Relaxed structures: GaAs0.75P0.25/Al0.25Ga0.75As0.8125P0.1875 on GaAs(001)

Each layer is strained to the substrate's lattice, and an alloy is one quasirandom cell.

A superlattice of the two layers (Al7As37Ga41P11), relaxed in r2SCAN:
96
Lattice="7.9917 0 0 0 7.9917 0 0 0 33.3813" pbc="T T T"
Ga 4.007 0.005 0.677
Ga 7.981 0.033 0.656
Ga 4.039 3.993 0.727
Ga 7.95 3.97 0.708
As 5.995 -0.001 2.077
As 1.999 3.999 2.093
P 5.994 4 2.075
As 1.998 7.99 2.076
Ga 5.991 2.046 3.424
Ga 2 1.997 3.486
Ga 2.039 5.995 3.513
Ga 5.962 5.95 3.451
P 4.024 5.987 4.844
As 4.019 2.004 4.86
As 7.968 2.004 4.859
As 7.972 5.989 4.857
Ga 4.044 4.043 6.228
Ga 4.052 7.945 6.216
Ga 7.943 3.999 6.266
Ga 7.936 7.99 6.259
As 2.005 4.006 7.604
P 5.985 4.004 7.607
As 2.007 7.983 7.605
P 5.985 7.984 7.606
Ga 5.987 1.997 8.924
Ga 5.994 5.995 8.933
Ga 2.005 2.005 9.005
Ga 1.998 5.987 9.021
As 4.02 2.005 10.381
As 7.968 2.004 10.385
As 4.021 5.987 10.384
As 7.966 5.987 10.385
Ga 4.005 0.001 11.773
Ga 4.053 3.995 11.806
Ga 7.934 4.004 11.819
Ga 7.982 7.983 11.788
As 2.008 4.005 13.166
P 5.983 4.005 13.19
As 2.009 7.981 13.189
As 5.983 7.984 13.193
Ga 5.991 2.043 14.534
Ga 1.999 2.011 14.569
Ga 5.942 5.949 14.576
Ga 2.052 5.978 14.614
As 4.008 2.011 15.961
As 7.979 2.014 15.962
P 4.011 5.974 15.98
As 7.979 5.975 15.955
Ga 4.005 7.954 17.321
Al 7.987 7.984 17.333
Ga 4.041 4.026 17.368
Al 7.949 4.001 17.384
As 1.997 0.002 18.744
As 1.998 3.992 18.739
P 5.994 3.995 18.74
As 5.998 7.987 18.74
Ga 6.021 2.04 20.118
Ga 5.993 5.945 20.102
Ga 1.997 5.981 20.143
Al 1.961 2.009 20.167
As 4.007 2.013 21.522
P 7.973 2.015 21.507
As 4.01 5.979 21.53
As 7.976 5.983 21.531
Ga 4.006 0.004 22.911
Al 7.979 0.052 22.867
Ga 7.946 3.951 22.912
Ga 4.044 3.992 22.955
As 1.987 0.008 24.299
As 6.003 0.006 24.302
As 1.992 3.986 24.299
P 6.002 3.987 24.301
Ga 1.999 2.006 25.721
Ga 5.992 2.042 25.672
Ga 5.998 5.947 25.662
Ga 1.992 5.984 25.708
As 4.011 2.013 27.108
As 7.975 2.013 27.107
As 4.011 5.977 27.108
As 7.974 5.978 27.104
Ga 4.006 0.006 28.506
Al 7.948 3.997 28.532
Al 7.983 7.99 28.483
Ga 4.042 3.988 28.551
As 1.986 0.015 29.907
As 6.006 0.009 29.909
As 1.988 3.984 29.903
P 6.005 3.986 29.907
Al 1.947 2.01 31.344
Ga 6.043 2.043 31.302
Ga 5.993 5.948 31.252
Ga 1.999 5.986 31.293
As 4.007 2.016 32.676
P 7.978 2.018 32.703
As 4.01 5.979 32.68
As 7.979 5.981 32.678
